Relaxed structures: P63/mmc WS2(0001) on Pnnm OsAs2(001)

4 cells of WS2(0001) on 1 of OsAs2(001), with [1-100] along [100]; the film is strained by −1.4% and −2.2% in the plane and +1.5% along its normal. The learned potential PET-MAD placed the film on the substrate, for up to three pairs of terminations. DFT then relaxed up to 6 Å on each side of the interface, with the rest of the substrate held and the rest of the film rigid, and the same atoms of each slab alone.

The interface (30 As, 15 Os, 32 S and 16 W atoms), relaxed in r2SCAN+rVV10:
93
Lattice="5.4111 0 0 0 6.1967 0 0 0 60.48" pbc="T T F"
As 0.907 2.188 7.506
As 4.51 3.999 7.52
Os 0.001 0 7.667
As 3.626 0.836 8.962
Os 2.705 3.098 9.019
As 1.788 5.362 8.957
Os 5.41 0 10.544
As 0.922 2.268 10.531
As 4.488 3.93 10.534
As 3.64 0.826 12.048
Os 2.706 3.098 12.043
As 1.774 5.372 12.047
Os 0 0 13.576
As 0.923 2.269 13.576
As 4.488 3.927 13.576
As 3.629 0.829 15.089
Os 2.706 3.098 15.089
As 1.782 5.368 15.089
Os 0 0 16.603
As 0.923 2.269 16.603
As 4.488 3.927 16.603
As 3.629 0.829 18.117
Os 2.706 3.098 18.117
As 1.782 5.368 18.117
Os 0 0 19.631
As 0.923 2.269 19.631
As 4.488 3.927 19.631
As 3.629 0.829 21.144
Os 2.706 3.098 21.144
As 1.782 5.368 21.144
Os 0 0 22.658
As 0.923 2.269 22.658
As 4.488 3.927 22.658
As 3.635 0.819 24.191
Os 2.71 3.093 24.185
As 1.787 5.369 24.186
As 0.921 2.249 25.658
As 4.512 3.93 25.658
Os 0.009 6.192 25.676
Os 2.717 3.088 27.171
As 3.658 0.807 27.299
As 1.801 5.364 27.279
As 0.924 2.22 28.552
As 4.497 3.959 28.552
Os 0.054 6.175 28.69
S 0.44 6.051 31.027
S 3.194 1.42 31.101
S 3.18 4.492 31.132
S 0.514 2.962 31.171
W 4.993 1.411 32.693
W 2.295 2.961 32.734
W 4.981 4.521 32.702
W 2.283 6.058 32.679
S 3.198 1.395 34.288
S 0.477 2.964 34.298
S 3.19 4.526 34.296
S 0.49 6.065 34.266
S 1.424 1.403 37.518
S 4.13 2.952 37.518
S 1.424 4.501 37.518
S 4.13 6.051 37.518
W 5.033 1.403 39.099
W 2.327 2.953 39.099
W 5.033 4.502 39.099
W 2.327 6.051 39.099
S 1.424 1.404 40.68
S 4.13 2.953 40.68
S 1.424 4.502 40.68
S 4.13 6.051 40.68
S 5.027 1.402 43.817
S 2.321 2.951 43.817
S 5.027 4.501 43.817
S 2.321 6.05 43.817
W 1.418 1.402 45.397
W 4.124 2.951 45.397
W 1.418 4.5 45.397
W 4.124 6.049 45.397
S 5.028 1.402 46.976
S 2.322 2.951 46.976
S 5.028 4.5 46.976
S 2.322 6.049 46.976
S 1.414 1.396 50.034
S 4.12 2.945 50.034
S 1.414 4.494 50.034
S 4.12 6.044 50.034
W 5.022 1.395 51.614
W 2.317 2.945 51.614
W 5.022 4.494 51.614
W 2.317 6.043 51.614
S 1.415 1.396 53.194
S 4.121 2.945 53.194
S 1.415 4.494 53.194
S 4.121 6.043 53.194

The strained slab of P63/mmc WS2(0001) alone (32 S and 16 W atoms), relaxed in r2SCAN+rVV10:
48
Lattice="5.4111 0 0 0 6.1967 0 0 0 35.84" pbc="T T F"
S 3.261 1.392 6.873
S 0.554 2.942 6.873
S 3.261 4.491 6.873
S 0.555 6.04 6.873
W 5.062 1.393 8.456
W 2.356 2.942 8.456
W 5.062 4.491 8.456
W 2.356 6.04 8.456
S 3.26 1.393 10.038
S 0.555 2.942 10.038
S 3.26 4.491 10.038
S 0.555 6.04 10.038
S 1.466 1.392 13.169
S 4.172 2.941 13.169
S 1.466 4.49 13.169
S 4.172 6.039 13.169
W 5.075 1.392 14.749
W 2.369 2.941 14.749
W 5.075 4.491 14.749
W 2.369 6.04 14.749
S 1.466 1.392 16.33
S 4.172 2.942 16.33
S 1.466 4.491 16.33
S 4.172 6.04 16.33
S 5.069 1.391 19.468
S 2.364 2.94 19.468
S 5.069 4.489 19.468
S 2.364 6.038 19.468
W 1.46 1.39 21.047
W 4.166 2.94 21.047
W 1.46 4.489 21.047
W 4.166 6.038 21.047
S 5.07 1.39 22.627
S 2.364 2.94 22.627
S 5.07 4.489 22.627
S 2.364 6.038 22.627
S 1.456 1.385 25.684
S 4.162 2.934 25.684
S 1.456 4.483 25.684
S 4.162 6.032 25.684
W 5.064 1.384 27.265
W 2.359 2.933 27.265
W 5.064 4.482 27.265
W 2.359 6.032 27.265
S 1.458 1.385 28.845
S 4.163 2.934 28.845
S 1.458 4.483 28.845
S 4.163 6.032 28.845
